Relaxed crystal structures

Ba3TaAs3O (Pnma), relaxed in r2SCAN+rVV10:
{"group": "Pnma", "cell": {"a": 6.746, "b": 11.11, "c": 13.504}, "sites": [["Ba", "4c", 0.224, 0.25, 0.1272], ["Ba", "8d", 0.2439, 0.546, 0.3683], ["Ta", "4c", 0.1621, 0.25, 0.5452], ["As", "4c", 0.2252, 0.25, 0.3659], ["As", "8d", 0.2361, 0.5557, 0.1173], ["O", "4c", 0.3865, 0.25, 0.9467]]}

Ba3TaSb3O (Pnma), relaxed in r2SCAN+rVV10:
{"group": "Pnma", "cell": {"a": 7.048, "b": 11.695, "c": 14.05}, "sites": [["Ba", "4c", 0.1851, 0.25, 0.1073], ["Ba", "8d", 0.2206, 0.5474, 0.364], ["Ta", "4c", 0.1461, 0.25, 0.5384], ["Sb", "4c", 0.1836, 0.25, 0.3508], ["Sb", "8d", 0.2167, 0.5554, 0.1094], ["O", "4c", 0.3866, 0.25, 0.9404]]}

Ba3TaP3O (Pnma), relaxed in r2SCAN+rVV10:
{"group": "Pnma", "cell": {"a": 6.636, "b": 10.916, "c": 13.257}, "sites": [["Ba", "4c", 0.2245, 0.25, 0.129], ["Ba", "8d", 0.2463, 0.5449, 0.3674], ["Ta", "4c", 0.1664, 0.25, 0.5455], ["P", "4c", 0.2267, 0.25, 0.3688], ["P", "8d", 0.2367, 0.5582, 0.1162], ["O", "4c", 0.3851, 0.25, 0.9468]]}

Sr3TaAs3O (Pnma), relaxed in r2SCAN+rVV10:
{"group": "Pnma", "cell": {"a": 6.392, "b": 10.68, "c": 12.94}, "sites": [["Sr", "4c", 0.2321, 0.25, 0.1287], ["Sr", "8d", 0.2471, 0.5436, 0.3717], ["Ta", "4c", 0.1584, 0.25, 0.5488], ["As", "4c", 0.2366, 0.25, 0.3642], ["As", "8d", 0.2378, 0.5481, 0.1238], ["O", "4c", 0.3657, 0.25, 0.9456]]}

Ba3NbAs3O (Pnma), relaxed in r2SCAN+rVV10:
{"group": "Pnma", "cell": {"a": 6.746, "b": 11.124, "c": 13.497}, "sites": [["Ba", "4c", 0.2232, 0.25, 0.1265], ["Ba", "8d", 0.2438, 0.5461, 0.3683], ["Nb", "4c", 0.1607, 0.25, 0.5454], ["As", "4c", 0.2241, 0.25, 0.3659], ["As", "8d", 0.2361, 0.5553, 0.117], ["O", "4c", 0.3838, 0.25, 0.9463]]}

Sr3TaSb3O (Pnma), relaxed in r2SCAN+rVV10:
{"group": "Pnma", "cell": {"a": 6.732, "b": 11.252, "c": 13.615}, "sites": [["Sr", "4c", 0.2168, 0.25, 0.116], ["Sr", "8d", 0.2325, 0.5477, 0.3725], ["Ta", "4c", 0.1455, 0.25, 0.5442], ["Sb", "4c", 0.2199, 0.25, 0.3544], ["Sb", "8d", 0.2268, 0.5473, 0.1219], ["O", "4c", 0.3693, 0.25, 0.9439]]}
